Relaxed structures from a DFT study of randomly placed Si atoms on Ni sites in NiSi2 (Fm-3m); 12.1 per 100 lattice sites, or 36% of the Ni sites

They can include metastable forms, forms that only their symmetry keeps from distorting, and reference structures, such as a clean host or a free molecule. Many lattices were held, and may come from another functional. Learned potentials proposed many of the starting structures, and made any amorphous part.

A periodic cell (44 Ni and 163 Si atoms), relaxed in PBEsol with the lattice free:
207
Lattice="5.0086 -8.5517 8.4965 -11.6342 -9.1507 -2.3699 7.8638 -7.6242 -10.6256" pbc="T T T"
Si -2.457 -15.563 -11.827
Ni 1.822 -13.721 -10.389
Ni 7.662 -7.882 -10.429
Ni -1.111 -16.592 -10.302
Ni 4.834 -10.893 -10.314
Si -2.073 -12.529 -9.428
Si -4.835 -14.753 -9.314
Si 3.462 -12.458 -9.164
Si 0.395 -15.182 -9.091
Si 0.387 -12.452 -9.12
Si 6.356 -9.386 -9.137
Si 0.352 -17.861 -9.005
Si 3.099 -15.109 -8.986
Si 3.526 -9.499 -8.983
Si 6.253 -6.697 -9.005
Si -2.396 -18.073 -8.939
Si 6.411 -11.988 -8.926
Si -2.592 -15.486 -8.815
Si -3.359 -11.085 -8.042
Ni -1.072 -13.956 -7.786
Ni 7.875 -10.461 -7.768
Ni -0.889 -19.362 -7.716
Ni 1.717 -16.508 -7.67
Si 2.139 -11.086 -7.676
Si 4.938 -13.644 -7.548
Si 4.989 -8.166 -7.494
Ni -3.741 -17.092 -7.323
Si -5.078 -12.482 -6.94
Si 0.48 -12.602 -6.558
Si -7.625 -12.786 -6.475
Si -1.918 -9.813 -6.488
Si 0.399 -17.935 -6.382
Si -2.333 -15.5 -6.393
Si 3.301 -15.3 -6.406
Si 6.632 -11.935 -6.353
Si 9.27 -11.684 -6.413
Si 0.871 -7.134 -6.368
Si 0.309 -20.714 -6.269
Si 3.096 -17.859 -6.316
Si 0.295 -15.249 -6.32
Si -2.025 -12.409 -6.335
Si 0.795 -9.639 -6.265
Si 3.48 -6.847 -6.191
Si 0.202 -23.148 -6.136
Si -2.262 -18.305 -6.135
Si 3.657 -9.731 -6.117
Si 6.54 -9.381 -6.149
Si 3.722 -12.243 -5.979
Si -5.208 -16.009 -5.933
Si 5.962 -15.087 -5.835
Si -3.758 -13.885 -5.419
Ni -6.304 -11.414 -5.21
Ni 1.782 -19.276 -5.076
Ni -3.525 -8.759 -5.146
Si 5.126 -5.547 -5.071
Si 2.025 -13.8 -5.004
Ni -0.542 -11.081 -5.041
Ni -0.992 -16.675 -4.943
Ni 4.484 -16.631 -4.824
Si 7.624 -13.603 -4.751
Ni 5.211 -10.903 -4.8
Ni 2.282 -8.354 -4.839
Si -0.493 -5.898 -4.836
Si 9.452 -11.767 -3.954
Si 0.307 -20.684 -3.86
Si -7.545 -12.861 -3.822
Si -4.975 -12.785 -3.75
Si -1.975 -12.677 -3.837
Si -7.681 -10.153 -3.769
Si -4.886 -10.148 -3.827
Si -2.124 -7.484 -3.791
Si -4.817 -7.359 -3.777
Si 0.533 -15.443 -3.713
Si -10.387 -10.363 -3.742
Si -2.154 -10.034 -3.723
Si 0.927 -9.804 -3.682
Si 6.51 -9.346 -3.658
Si 3.031 -20.564 -3.645
Si -2.29 -18.116 -3.618
Si 0.45 -18.014 -3.624
Si 3.097 -17.991 -3.555
Si -4.96 -15.773 -3.565
Si 0.78 -12.312 -3.558
Si -2.437 -15.486 -3.498
Si 3.74 -12.348 -3.487
Si 3.742 -9.675 -3.459
Si 3.741 -7.074 -3.535
Si 5.689 -20.862 -3.432
Si 5.738 -18.071 -3.359
Si 3.194 -15.265 -3.386
Si -2.218 -21.038 -3.309
Si 5.865 -15.406 -3.335
Si 1.037 -7.065 -3.311
Si 8.433 -18.242 -3.199
Si 8.416 -15.265 -3.153
Si 6.199 -12.488 -3.155
Si 2.594 -5.189 -2.651
Si 1.545 -22.164 -2.529
Ni -6.206 -14.229 -2.477
Ni -3.493 -11.54 -2.464
Ni -6.227 -8.799 -2.465
Ni -3.343 -6.059 -2.455
Ni -0.847 -19.418 -2.397
Ni -9.021 -11.672 -2.442
Si -0.345 -3.105 -2.442
Si 7.858 -10.759 -2.292
Si -0.625 -13.976 -2.237
Ni 2.298 -11.008 -2.214
Si -0.558 -8.652 -2.185
Ni 4.318 -19.478 -2.131
Ni 1.76 -16.697 -2.141
Si 10.064 -13.883 -2.065
Ni 5.063 -8.292 -2.105
Ni 4.62 -13.986 -2.028
Si -4.123 -17.423 -1.903
Ni 7.131 -16.804 -1.949
Si -7.434 -12.795 -1.19
Si -4.755 -7.453 -1.154
Si -4.849 -12.933 -1.114
Si -7.618 -10.207 -1.142
Si -2.165 -10.19 -1.105
Si -4.788 -10.07 -1.121
Si -1.856 -4.691 -1.102
Si -2.274 -15.727 -0.993
Si 0.956 -12.496 -1.04
Si -7.547 -7.526 -0.998
Si -4.568 -4.675 -1.044
Si 1.138 -4.28 -0.992
Si -2.239 -18.492 -0.874
Si 0.373 -18.178 -0.94
Si -2.253 -12.839 -0.894
Si -10.325 -10.55 -0.869
Si -1.954 -7.19 -0.947
Si 1.396 -6.997 -0.86
Si -0.751 -21.056 -0.768
Si 3.104 -18.053 -0.784
Si -5.188 -15.573 -0.768
Si 3.256 -15.454 -0.801
Si 3.693 -9.696 -0.803
Si 5.729 -18.226 -0.713
Si 6.162 -12.75 -0.65
Si 3.468 -12.453 -0.737
Si 6.193 -9.891 -0.725
Si 1.07 -9.682 -0.709
Si 0.25 -15.678 -0.632
Si 5.782 -15.467 -0.574
Si 8.49 -15.428 -0.583
Si 3.875 -6.885 -0.647
Si -3.647 -20.062 0.22
Ni -6.114 -11.428 0.185
Ni -3.54 -14.314 0.292
Ni -3.338 -8.724 0.269
Ni -0.261 -5.795 0.281
Si -0.606 -11.384 0.421
Ni -1.157 -17.153 0.595
Si 1.826 -14.176 0.591
Ni 4.867 -11.221 0.629
Ni 2.426 -8.446 0.721
Ni 4.426 -16.89 0.752
Ni 7.117 -14.284 0.856
Si 8.634 -12.68 1.131
Si 1.229 -4.111 1.371
Si -7.429 -12.89 1.465
Si -4.74 -12.76 1.515
Si -1.727 -7.369 1.482
Si -5.255 -16.295 1.634
Si -4.741 -10.141 1.574
Si -2.155 -13.078 1.729
Si 3.408 -12.696 1.832
Si -2.092 -10.03 1.785
Si 0.993 -9.977 1.826
Si 4.157 -7.275 1.85
Si 0.812 -7.201 1.841
Si -2.56 -18.518 1.897
Si 0.267 -15.882 1.93
Si -2.566 -15.783 1.913
Si 6.044 -9.697 1.911
Si 0.052 -18.517 2.04
Si 0.423 -12.953 2.068
Si 5.866 -12.8 2.072
Si 3.455 -10.073 2.055
Si 2.906 -15.773 2.169
Si 2.991 -5.295 2.459
Si -6.069 -14.382 2.737
Ni -3.404 -11.532 2.954
Ni -0.975 -14.461 3.225
Ni -3.929 -17.3 3.306
Ni 1.941 -11.658 3.293
Si -0.558 -8.815 3.328
Ni 4.7 -8.775 3.536
Si 1.382 -6.464 4.049
Si -4.724 -13.002 4.235
Si 6.411 -12.227 4.338
Si -2.348 -15.992 4.444
Si -2.058 -10.454 4.541
Si 0.479 -13.184 4.587
Si -2.216 -13.019 4.552
Si 3.355 -10.306 4.555
Si 6.338 -9.818 4.706
Si 3.012 -13.071 4.835
Si 0.643 -10.403 4.777
Si 3.364 -7.476 4.842
Si -5.481 -16.408 4.861
Si -3.801 -14.75 5.828
Ni -0.755 -11.815 5.975
Si 2.022 -8.96 6.171
Si 3.389 -10.302 7.562

A periodic cell (44 Ni and 163 Si atoms), relaxed in PBEsol with the lattice free:
207
Lattice="5.013 -8.5247 8.4821 -11.6218 -9.1162 -2.3734 7.8626 -7.6114 -10.6142" pbc="T T T"
Si -2.411 -15.515 -11.839
Ni 1.829 -13.67 -10.385
Ni 7.686 -7.859 -10.434
Ni -1.087 -16.546 -10.299
Ni 4.832 -10.859 -10.301
Si -2.059 -12.491 -9.425
Si -4.807 -14.742 -9.285
Si 3.462 -12.415 -9.155
Si 0.408 -15.132 -9.088
Si 0.396 -12.404 -9.12
Si 6.373 -9.363 -9.137
Si 0.366 -17.813 -9
Si 3.103 -15.06 -8.985
Si 3.518 -9.466 -8.981
Si 6.31 -6.679 -8.995
Si -2.38 -18.012 -8.939
Si 6.414 -11.959 -8.918
Si -2.559 -15.435 -8.818
Si -3.35 -11.067 -8.028
Ni -1.062 -13.916 -7.784
Ni 7.891 -10.431 -7.772
Ni -0.885 -19.306 -7.709
Ni 1.724 -16.457 -7.67
Si 2.131 -11.055 -7.667
Si 4.93 -13.615 -7.543
Si 4.997 -8.129 -7.513
Ni -3.74 -17.029 -7.339
Si -5.082 -12.454 -6.923
Si 0.478 -12.568 -6.557
Si -1.914 -9.795 -6.481
Si 0.406 -17.881 -6.379
Si -2.329 -15.447 -6.393
Si 3.307 -15.257 -6.407
Si -7.651 -12.763 -6.418
Si 6.635 -11.903 -6.36
Si 9.265 -11.651 -6.401
Si 0.863 -7.11 -6.381
Si 3.103 -17.812 -6.326
Si 0.303 -15.206 -6.315
Si -2.029 -12.392 -6.326
Si 0.779 -9.618 -6.266
Si 0.303 -20.663 -6.249
Si -2.26 -18.239 -6.151
Si 6.538 -9.353 -6.164
Si 3.468 -6.834 -6.206
Si 0.218 -23.101 -6.112
Si 3.656 -9.693 -6.132
Si -5.226 -15.965 -5.959
Si 3.713 -12.208 -5.992
Si 5.981 -15.024 -5.823
Si -3.771 -13.862 -5.416
Ni -6.296 -11.381 -5.2
Ni 1.787 -19.217 -5.08
Ni -3.514 -8.743 -5.134
Si 5.091 -5.515 -5.078
Si 2.021 -13.767 -5.011
Ni -0.55 -11.069 -5.039
Ni -0.992 -16.625 -4.944
Ni 2.262 -8.332 -4.856
Si -0.505 -5.845 -4.878
Ni 4.485 -16.586 -4.842
Ni 5.207 -10.872 -4.822
Si 7.661 -13.528 -4.745
Si 9.453 -11.74 -3.933
Si 0.328 -20.634 -3.847
Si -7.534 -12.828 -3.816
Si -1.988 -12.669 -3.83
Si -7.659 -10.115 -3.765
Si -4.875 -10.123 -3.815
Si -2.116 -7.457 -3.792
Si -4.8 -7.332 -3.775
Si 3.033 -20.505 -3.654
Si 0.527 -15.397 -3.705
Si -4.971 -12.752 -3.74
Si -10.352 -10.311 -3.745
Si -2.154 -10.027 -3.717
Si 0.917 -9.782 -3.692
Si 6.516 -9.337 -3.668
Si -2.261 -18.089 -3.636
Si 0.459 -17.963 -3.625
Si 3.101 -17.936 -3.564
Si -4.968 -15.736 -3.594
Si 0.781 -12.284 -3.564
Si 3.735 -7.068 -3.557
Si -2.439 -15.462 -3.494
Si 3.735 -12.317 -3.504
Si 3.731 -9.656 -3.48
Si 5.707 -20.789 -3.442
Si 5.743 -18.011 -3.375
Si 5.866 -15.353 -3.351
Si 3.191 -15.234 -3.399
Si -2.226 -20.99 -3.253
Si 1.01 -7.033 -3.343
Si 8.439 -18.18 -3.206
Si 8.423 -15.204 -3.158
Si 6.186 -12.458 -3.164
Si 2.582 -5.244 -2.568
Si 1.57 -22.119 -2.528
Ni -6.201 -14.207 -2.481
Ni -6.208 -8.764 -2.461
Ni -3.333 -6.032 -2.455
Ni -0.825 -19.371 -2.396
Ni -8.993 -11.628 -2.448
Ni -3.491 -11.526 -2.449
Si -0.344 -3.078 -2.442
Si 7.865 -10.741 -2.282
Ni 4.327 -19.418 -2.151
Si -0.614 -13.928 -2.223
Ni 2.293 -10.981 -2.23
Si -0.564 -8.623 -2.206
Ni 1.761 -16.653 -2.144
Ni 5.053 -8.291 -2.124
Si -4.083 -17.382 -1.952
Ni 7.131 -16.743 -1.964
Ni 4.608 -13.954 -2.045
Si 10.068 -13.851 -2.019
Si -7.416 -12.759 -1.196
Si -4.745 -7.418 -1.154
Si -4.844 -12.917 -1.111
Si -7.591 -10.171 -1.142
Si -2.163 -10.16 -1.104
Si -4.778 -10.039 -1.118
Si -1.855 -4.672 -1.093
Si -4.56 -4.647 -1.05
Si -2.247 -15.681 -0.999
Si 0.964 -12.458 -1.036
Si -7.529 -7.491 -1.003
Si 1.124 -4.246 -0.983
Si -2.22 -18.438 -0.882
Si 0.388 -18.13 -0.936
Si -2.254 -12.815 -0.88
Si -10.296 -10.506 -0.883
Si -1.949 -7.169 -0.947
Si 1.361 -6.997 -0.87
Si -0.691 -21.011 -0.776
Si 3.109 -18.011 -0.799
Si -5.159 -15.551 -0.806
Si 3.257 -15.417 -0.81
Si 3.682 -9.681 -0.815
Si 5.734 -18.171 -0.733
Si 6.148 -12.716 -0.67
Si 3.469 -12.422 -0.749
Si 6.183 -9.87 -0.742
Si 1.061 -9.659 -0.722
Si 3.865 -6.89 -0.668
Si 0.276 -15.626 -0.628
Si 5.779 -15.417 -0.586
Si 8.48 -15.369 -0.596
Si -3.632 -19.979 0.242
Ni -6.101 -11.4 0.183
Ni -3.542 -14.309 0.297
Ni -3.336 -8.691 0.266
Ni -0.261 -5.779 0.283
Si -0.601 -11.349 0.421
Ni -1.134 -17.101 0.589
Si 1.851 -14.13 0.599
Ni 4.867 -11.197 0.621
Ni 4.43 -16.851 0.734
Ni 2.426 -8.422 0.707
Ni 7.113 -14.225 0.84
Si 8.662 -12.664 1.214
Si 1.248 -4.099 1.373
Si -7.417 -12.849 1.466
Si -4.727 -12.732 1.508
Si -1.723 -7.341 1.482
Si -5.206 -16.215 1.618
Si -4.734 -10.106 1.568
Si -2.148 -13.049 1.717
Si 3.421 -12.646 1.831
Si -2.081 -9.988 1.779
Si 0.999 -9.942 1.824
Si 4.17 -7.251 1.824
Si 0.825 -7.171 1.84
Si -2.537 -18.46 1.893
Si 0.288 -15.834 1.927
Si -2.535 -15.743 1.909
Si 6.054 -9.672 1.89
Si 0.068 -18.466 2.035
Si 3.466 -10.029 2.044
Si 0.443 -12.901 2.064
Si 5.9 -12.729 2.077
Si 2.921 -15.741 2.159
Si 3.001 -5.288 2.459
Si -6.068 -14.341 2.748
Ni -3.392 -11.496 2.935
Ni -0.953 -14.41 3.212
Ni -3.906 -17.249 3.295
Ni 1.958 -11.602 3.287
Si -0.549 -8.767 3.324
Ni 4.725 -8.731 3.517
Si 1.407 -6.441 4.045
Si -4.715 -12.949 4.222
Si -2.324 -15.941 4.432
Si 6.437 -12.214 4.365
Si -2.196 -12.969 4.53
Si -2.051 -10.411 4.517
Si 3.371 -10.246 4.542
Si 0.497 -13.129 4.576
Si 6.336 -9.795 4.7
Si -5.44 -16.327 4.83
Si 3.025 -13.02 4.829
Si 0.657 -10.351 4.765
Si 3.396 -7.442 4.832
Si -3.759 -14.674 5.806
Ni -0.743 -11.762 5.951
Si 2.033 -8.913 6.162
Si 3.396 -10.259 7.546

A periodic cell (44 Ni and 163 Si atoms), relaxed in PBEsol with the lattice free:
207
Lattice="8.1319 7.7995 -5.3556 -11.5039 8.9671 -1.9112 -0.9215 9.2968 14.2628" pbc="T T T"
Si 1.008 12.716 -6.06
Si -2.012 15.429 -6.06
Si -4.849 15.419 -6.043
Ni -3.404 14.129 -4.795
Si -0.176 11.133 -4.646
Si 6.644 9.1 -4.072
Si 3.858 9.278 -3.798
Si 1.367 9.441 -3.792
Si -4.432 9.894 -3.509
Si 3.919 11.936 -3.525
Si -7.342 12.605 -3.459
Si -4.628 12.677 -3.457
Si -1.909 12.773 -3.462
Si 0.907 15.056 -3.488
Si -4.683 15.441 -3.365
Si -1.847 9.93 -3.343
Si -7.282 10.091 -3.293
Si -2.237 15.478 -3.276
Si 1.094 12.431 -3.011
Ni 5.266 7.737 -2.726
Ni 2.631 10.614 -2.191
Ni -6.026 13.989 -2.167
Ni -3.211 11.361 -2.117
Ni -0.74 14.216 -2.108
Ni -3.067 5.77 -2.03
Ni -8.743 11.406 -2.009
Si -5.786 8.518 -1.945
Si -0.396 8.578 -1.95
Si 1.654 6.563 -1.415
Si 6.686 9.053 -1.408
Si -1.56 3.955 -1.291
Si -3.708 17.42 -1.284
Si 4.02 6.547 -1.242
Si 4.328 9.394 -1.227
Si -4.635 12.703 -0.831
Si -7.409 12.761 -0.767
Si -4.433 4.43 -0.674
Si -7.418 10.049 -0.729
Si -4.539 10.099 -0.651
Si -10.22 10.252 -0.709
Si -1.965 12.799 -0.73
Si 0.615 12.911 -0.725
Si -7.434 15.281 -0.716
Si -4.854 15.372 -0.718
Si 0.602 15.46 -0.662
Si -2.065 15.654 -0.742
Si 0.643 4.583 -0.648
Si -4.426 7.073 -0.561
Si -1.939 7.281 -0.592
Si -1.91 10.102 -0.614
Si 0.917 10.173 -0.626
Si 3.259 12.278 -0.625
Si -7.735 7.7 -0.394
Si -5.237 18.916 -0.064
Si -2.741 19.232 0.08
Ni -2.947 2.787 0.175
Si 5.364 11.472 0.274
Si 1.648 8.175 0.378
Ni -6.02 11.409 0.542
Ni -3.343 14.138 0.513
Ni -6.193 16.811 0.541
Ni 2.06 14.054 0.641
Ni -3.276 8.762 0.745
Ni -0.554 11.51 0.671
Ni -0.638 16.824 0.701
Ni -5.623 5.744 0.884
Si -0.765 5.858 0.897
Si 3.84 8.786 0.982
Si -9.081 14.477 0.953
Si 1.446 3.794 1.409
Ni -4.186 20.506 1.358
Si -9.762 9.883 1.567
Si -7.442 12.791 1.764
Si -4.652 12.768 1.831
Si -4.75 15.545 1.809
Si -1.778 3.989 1.863
Si -7.433 10.16 1.886
Si -4.666 10.132 1.998
Si -1.994 12.898 1.964
Si 3.374 12.873 2.047
Si 0.634 15.52 2.025
Si -2.165 15.604 1.969
Si 0.529 18.287 2.026
Si -4.674 7.438 2.108
Si -1.981 10.206 2.061
Si 5.972 12.984 2.115
Si 3.148 15.599 2.114
Si -7.856 16.416 2.09
Si -2.079 18.164 2.066
Si 0.619 7.249 2.237
Si -2.003 7.559 2.202
Si 0.66 12.938 2.168
Si -5.341 18.32 2.236
Si 0.707 10.405 2.298
Si 3.062 10.562 2.341
Ni -0.089 2.531 2.631
Si -2.829 21.693 2.938
Si -10.63 11.565 2.983
Si -6.166 14.223 3.139
Ni -6.162 8.854 3.234
Ni -3.661 16.955 3.205
Ni -3.386 11.576 3.342
Ni -0.605 8.893 3.448
Ni -0.812 14.327 3.386
Ni 1.841 16.976 3.418
Si -3.294 5.963 3.541
Ni 4.47 14.242 3.568
Si -1.044 19.638 3.66
Si -8.513 12.207 3.811
Ni -4.228 23.425 4.108
Si -0.939 4.156 4.169
Si -6.009 20.199 4.206
Si -7.38 15.858 4.511
Si 1.001 7.672 4.624
Si 3.828 10.169 4.565
Si 0.739 13.046 4.64
Si 6.122 12.988 4.642
Si -7.41 10.288 4.665
Si -4.98 10.391 4.678
Si -4.826 12.974 4.683
Si -2.39 13.286 4.734
Si -2.213 15.842 4.693
Si -4.412 18.517 4.75
Si -4.79 7.722 4.754
Si -2.228 7.815 4.822
Si -2.118 10.363 4.799
Si 0.219 10.713 4.806
Si 3.164 12.798 4.841
Si 5.767 15.812 4.834
Si -5.027 16.063 4.759
Si 0.986 5.28 4.939
Si 3.074 15.652 4.898
Si 0.312 15.793 4.877
Si 0.49 18.307 4.894
Si 2.901 18.467 5.044
Si -7.727 18.968 5.292
Si -2.724 21.931 5.394
Si -10.699 13.905 5.488
Si -8.135 13.851 5.549
Si -2.378 19.242 5.644
Si -5.396 22.037 5.607
Ni 2.72 8.556 5.804
Si -0.712 6.675 6.236
Ni -3.632 9.245 6.185
Ni -1.071 17.218 6.236
Ni 1.568 14.517 6.324
Ni 4.368 17.09 6.274
Si -6.134 17.66 6.446
Si -6.427 12.419 6.483
Si -3.945 14.93 6.519
Si -1.33 12.355 6.665
Si 1.214 10.058 6.825
Si 1.252 20.228 6.752
Ni -3.925 20.68 6.922
Ni -9.449 15.12 7.016
Ni -1.449 23.308 6.956
Si 3.316 13.067 7.225
Si 1.259 7.594 7.322
Si 5.853 15.721 7.411
Si -2.432 7.853 7.586
Si 2.98 15.785 7.62
Si 2.993 18.483 7.639
Si -2.428 10.552 7.68
Si -4.928 10.741 7.663
Si 0.774 12.828 7.683
Si 0.161 15.816 7.701
Si 0.082 18.453 7.837
Si -2.583 16.491 7.923
Si -10.886 16.598 7.991
Si -7.913 19.082 7.986
Si -2.635 13.687 8.106
Si -7.987 16.563 8.101
Si -2.504 19.119 8.081
Si -5.29 19.255 8.133
Si -5.511 21.946 8.14
Si -5.465 13.783 8.184
Si -5.253 16.348 8.234
Si -0.499 9.061 8.268
Ni 2.37 11.286 8.336
Si -8.125 13.806 8.292
Si -2.803 22.043 8.33
Ni 4.561 14.341 8.707
Ni 7.113 17.101 8.795
Ni 1.655 17.178 9.04
Ni -4.088 12.347 9.348
Ni -1.423 15.158 9.397
Ni -3.933 17.838 9.44
Ni -6.804 20.502 9.493
Ni -6.761 15.16 9.594
Si -9.585 18.005 9.56
Si 0.846 10.376 9.741
Si -0.014 13.485 9.825
Si 3.366 12.709 9.853
Si -2.621 10.591 10.071
Si 3.133 15.709 10.111
Si 0.068 16.348 10.603
Si -2.72 13.703 10.662
Si -5.316 13.705 10.784
Si -5.264 16.43 10.848
Si -2.669 16.405 10.792
Si -8.374 13.968 10.922
Si -8.105 16.534 10.866
Si -0.738 11.609 11.031
Si -11.123 16.813 11.005
Si 1.859 14.013 11.145
Si 0.397 10.582 12.816
Si -2.525 10.734 13

A periodic cell (44 Ni and 163 Si atoms), relaxed in PBEsol with the lattice free:
207
Lattice="-3.5434 -14.4429 0.9054 -10.6723 2.7341 -7.9528 6.1164 -1.7783 -13.9728" pbc="T T T"
Si -6.394 -11.831 -20.063
Si -6.467 -9.205 -19.997
Si -3.979 -3.639 -19.975
Si -3.87 -0.932 -19.967
Si -6.56 -6.473 -19.891
Si -5.118 -13.455 -18.752
Si -2.398 -5.195 -18.813
Ni -7.802 -10.576 -18.63
Ni -5.2 -7.885 -18.592
Ni -5.333 -2.378 -18.544
Si -1.289 -0.815 -17.719
Si -0.728 -3.088 -17.61
Si -3.686 -0.979 -17.555
Si -9.159 -12.021 -17.434
Si -3.71 -11.889 -17.417
Si -3.744 -9.212 -17.355
Si -3.866 -3.836 -17.387
Si -6.391 -11.938 -17.344
Si -3.876 -6.501 -17.311
Si -0.896 -6.202 -17.302
Si -6.632 -3.808 -17.264
Si -6.52 -9.216 -17.22
Si -6.645 -6.669 -17.17
Si -6.647 -1.369 -16.916
Ni 0.549 -4.6 -16.443
Ni -2.53 -2.469 -16.17
Ni -2.328 -13.147 -16.08
Ni -2.319 -7.713 -16.096
Ni -5.096 -10.587 -15.956
Si -7.985 -13.327 -15.873
Si -5.345 -5.162 -15.758
Ni -7.971 -7.949 -15.702
Si -0.282 -0.13 -15.737
Si -8.294 -2.629 -15.504
Si -5.537 -0.284 -15.126
Si 1.399 -6.192 -14.894
Si -1.142 -3.782 -14.921
Si -0.97 -11.89 -14.789
Si -1.158 -9.34 -14.81
Si -3.691 -9.167 -14.762
Si -1.055 -6.273 -14.782
Si 1.923 -3.716 -14.795
Si -3.115 -0.717 -14.792
Si -1.165 -14.634 -14.748
Si -3.831 -12.074 -14.662
Si 1.632 -9.176 -14.721
Si -6.462 -12.035 -14.582
Si -6.541 -9.377 -14.615
Si -3.759 -6.583 -14.579
Si -3.763 -3.647 -14.594
Si -9.418 -9.36 -14.429
Si -9.534 -6.78 -14.292
Si -6.885 -6.505 -14.256
Si 0.851 -1.671 -14.255
Si -7.203 1.068 -14.21
Si -6.91 -4.007 -14.11
Si 5.458 -2.428 -13.608
Ni -5.18 -13.44 -13.317
Ni 0.222 -13.289 -13.349
Ni 2.824 -10.585 -13.312
Ni -2.463 -5.21 -13.255
Si -8.077 -10.877 -13.194
Si -2.532 -10.717 -13.182
Si 0.064 -7.974 -13.239
Ni 2.641 -5.247 -13.202
Si -5.25 -8.008 -13.104
Ni -5.226 -2.994 -12.959
Si -8.592 -0.453 -12.98
Ni -8.326 -5.42 -12.722
Si -0.665 -0.535 -12.714
Si -0.916 -3.495 -12.581
Si -3.693 -1.3 -12.604
Si -6.18 -0.983 -12.448
Si 1.833 -14.571 -12.333
Si 4.191 -3.91 -12.191
Si -1.232 -14.7 -12.054
Si 1.443 -11.923 -11.948
Si 4.021 -6.598 -11.917
Si 1.255 -4.093 -11.877
Si -6.681 -12.595 -11.764
Si -9.318 -12.355 -11.792
Si -1.265 -12.235 -11.762
Si 1.388 -9.433 -11.798
Si -1.521 -6.752 -11.756
Si 1.422 -6.585 -11.815
Si -3.978 -6.392 -11.785
Si -4.07 -12.231 -11.715
Si -6.816 -9.604 -11.666
Si -9.786 -6.943 -11.656
Si -3.455 -3.741 -11.669
Si -4.188 -9.655 -11.625
Si -1.387 -9.281 -11.622
Si -6.903 -6.84 -11.568
Si -6.828 -3.86 -11.632
Si 3.515 -1.719 -11.502
Ni -4.623 0.551 -11.499
Ni -1.884 -1.926 -11.378
Si -9.776 -4.34 -11.272
Si -9.775 -1.735 -11.263
Si -10.572 -10.805 -10.64
Ni -2.727 -13.612 -10.464
Ni 2.667 -7.996 -10.466
Ni -0.043 -10.742 -10.438
Si -8.464 -8.457 -10.393
Ni -2.993 -8.105 -10.353
Ni -5.616 -11.052 -10.349
Si -0.238 -5.372 -10.262
Ni -11.218 -5.908 -10.089
Si -5.597 -5.342 -10.139
Si -3.218 -0.606 -10.121
Si -0.612 -0.577 -10.057
Si -7.806 -2.367 -9.979
Si -6.056 -0.647 -9.968
Si 2.092 -3.099 -9.907
Si -1.056 -3.187 -9.62
Si 1.52 -11.992 -9.29
Si -1.432 -12.153 -9.15
Si -3.251 -4.048 -9.181
Si -1.624 -15.042 -9.097
Si -6.988 -12.5 -9.065
Si -4.229 -12.403 -9.061
Si -11.901 -12.216 -9.138
Si 1.282 -9.373 -9.082
Si -4.312 -9.594 -9.03
Si -1.552 -9.52 -9.048
Si 1.195 -6.832 -8.998
Si -6.297 1.524 -8.982
Si -6.993 -9.857 -8.92
Si -7.119 -7.04 -8.852
Si -4.357 -6.965 -8.852
Si -1.682 -6.821 -8.883
Si -9.705 -9.792 -8.759
Si -9.9 -4.446 -8.76
Si -9.718 0.722 -8.762
Si -9.957 -7.265 -8.741
Si -4.572 -2.103 -8.696
Ni 0.636 -1.956 -8.653
Si -9.947 -1.862 -8.656
Si -12.77 -10.067 -8.583
Si -7.343 -4.411 -8.621
Si 0.114 -13.571 -7.953
Ni -2.926 -10.96 -7.78
Ni -5.527 -13.794 -7.666
Ni -8.338 -11.226 -7.673
Ni -0.196 -8.191 -7.695
Ni -5.756 -8.44 -7.572
Ni -8.649 -5.964 -7.478
Ni -2.996 -5.639 -7.457
Ni -11.221 -8.707 -7.43
Ni -11.353 -3.307 -7.286
Si -0.72 -0.85 -7.257
Si -6.001 -3.184 -7.175
Si -3.317 -0.766 -7.205
Ni -8.733 -0.575 -7.202
Si 0.818 -3.582 -7.068
Si -6.988 0.788 -6.843
Si -1.559 -14.836 -6.631
Si -4.264 -12.384 -6.373
Si -1.719 -12.381 -6.355
Si -1.619 -9.59 -6.425
Si -1.327 -4.402 -6.359
Si -7.063 -12.582 -6.349
Si -4.402 -9.846 -6.29
Si -4.332 -7.132 -6.289
Si -9.776 -10.146 -6.152
Si -7.072 -9.896 -6.231
Si -7.256 -7.25 -6.17
Si -1.671 -7.061 -6.206
Si -9.911 -7.347 -6.072
Si 0.932 -6.856 -6.112
Si -10.006 -4.765 -6.064
Si -4.382 -4.451 -6.133
Si -7.255 -1.687 -5.951
Si -2.095 -2.253 -5.717
Si -4.925 0.221 -5.723
Ni -0.316 -10.965 -5.195
Ni -5.73 -11.294 -4.925
Ni -3.074 -8.511 -4.929
Ni -8.52 -8.715 -4.805
Si -5.886 -5.825 -4.836
Si -3.025 -14.001 -4.71
Ni -0.493 -5.793 -4.672
Si -3.94 -3.338 -4.121
Si 1.199 -1.239 -4.052
Si -1.564 -12.344 -3.746
Si -1.095 -1.529 -3.698
Si -4.381 -9.988 -3.592
Si -1.773 -9.916 -3.607
Si -1.821 -4.261 -3.623
Si -4.303 -1.018 -3.613
Si -4.637 -12.771 -3.466
Si -7.16 -12.672 -3.541
Si -7.125 -10.075 -3.507
Si -4.491 -7.309 -3.537
Si -1.762 -7.23 -3.499
Si -7.214 -7.409 -3.443
Ni -2.417 0.277 -3.015
Ni -3.107 -11.391 -2.234
Ni -5.731 -8.712 -2.189
Si -3.231 -5.773 -2.176
Ni -0.593 -3.186 -2.061
Si -1.991 -1.4 -1.432
Si -4.548 -12.79 -0.895
Si -4.518 -10.152 -0.798
Si -1.879 -10.036 -0.796
Si -1.95 -7.376 -0.718
Si -1.876 -4.405 -0.62
